Relaxed crystal structures

Li2HgCl4 (I-42m), relaxed in HSEsol:
{"group": "I-42m", "cell": {"a": 5.519, "c": 11.275}, "sites": [["Li", "4d", 0, 0.5, 0.25], ["Hg", "2a", 0, 0, 0], ["Cl", "8i", 0.2453, 0.2453, 0.367]]}

Li2PdCl4 (C2/m), relaxed in HSEsol:
{"group": "C2/m", "cell": {"a": 7.571, "b": 9.667, "c": 3.837, "beta": 98.49}, "sites": [["Pd", "2a", 0, 0, 0], ["Li", "4f", 0.25, 0.25, 0.5], ["Cl", "4g", 0, 0.237, 0], ["Cl", "4i", 0.2582, 0, 0.3947]]}

Cs2PdCl4 (P4/mmm), relaxed in HSEsol:
{"group": "P4/mmm", "cell": {"a": 7.444, "c": 4.588}, "sites": [["Pd", "1a", 0, 0, 0], ["Cs", "2e", 0, 0.5, 0.5], ["Cl", "4j", 0.2176, 0.2176, 0]]}

Cs2AuCl4 (Cmmm), relaxed in HSEsol:
{"group": "Cmmm", "cell": {"a": 17.928, "b": 7.377, "c": 7.172}, "sites": [["Au", "2a", 0, 0, 0], ["Au", "2c", 0.5, 0, 0.5], ["Cs", "4g", 0.3597, 0, 0], ["Cs", "4h", 0.1395, 0, 0.5], ["Cl", "8n", 0, 0.2204, 0.227], ["Cl", "4g", 0.1762, 0, 0], ["Cl", "4h", 0.3707, 0, 0.5]]}

Cs2AgCl4 (Cmmm), relaxed in HSEsol:
{"group": "Cmmm", "cell": {"a": 17.533, "b": 7.144, "c": 7.069}, "sites": [["Ag", "2a", 0, 0, 0], ["Ag", "2c", 0.5, 0, 0.5], ["Cs", "4g", 0.3568, 0, 0], ["Cs", "4h", 0.1461, 0, 0.5], ["Cl", "8n", 0, 0.2312, 0.2363], ["Cl", "4g", 0.1677, 0, 0], ["Cl", "4h", 0.3604, 0, 0.5]]}

Cs2AgCl4 (Cmce), relaxed in HSEsol:
{"group": "Cmce", "cell": {"a": 16.392, "b": 7.44, "c": 7.454}, "sites": [["Ag", "4a", 0, 0, 0], ["Cs", "8d", 0.3615, 0, 0], ["Cl", "8d", 0.1512, 0, 0], ["Cl", "8f", 0, 0.2289, 0.2289]]}

Cs2MoCl4 (P4/mmm), relaxed in HSEsol:
{"group": "P4/mmm", "cell": {"a": 7.944, "c": 8.033}, "sites": [["Mo", "2g", 0, 0, 0.1336], ["Cs", "2f", 0, 0.5, 0], ["Cs", "2e", 0, 0.5, 0.5], ["Cl", "8r", 0.2078, 0.2078, 0.2227]]}

Cs2AgCl4 (P4/mmm), relaxed in HSEsol:
{"group": "P4/mmm", "cell": {"a": 7.653, "c": 4.475}, "sites": [["Ag", "1a", 0, 0, 0], ["Cs", "2e", 0, 0.5, 0.5], ["Cl", "4j", 0.2227, 0.2227, 0]]}

Cs2AgCl4 (I4/mmm), relaxed in HSEsol:
{"group": "I4/mmm", "cell": {"a": 5.21, "c": 16.406}, "sites": [["Cs", "4e", 0, 0, 0.3611], ["Ag", "2a", 0, 0, 0], ["Cl", "4c", 0, 0.5, 0], ["Cl", "4e", 0, 0, 0.1504]]}
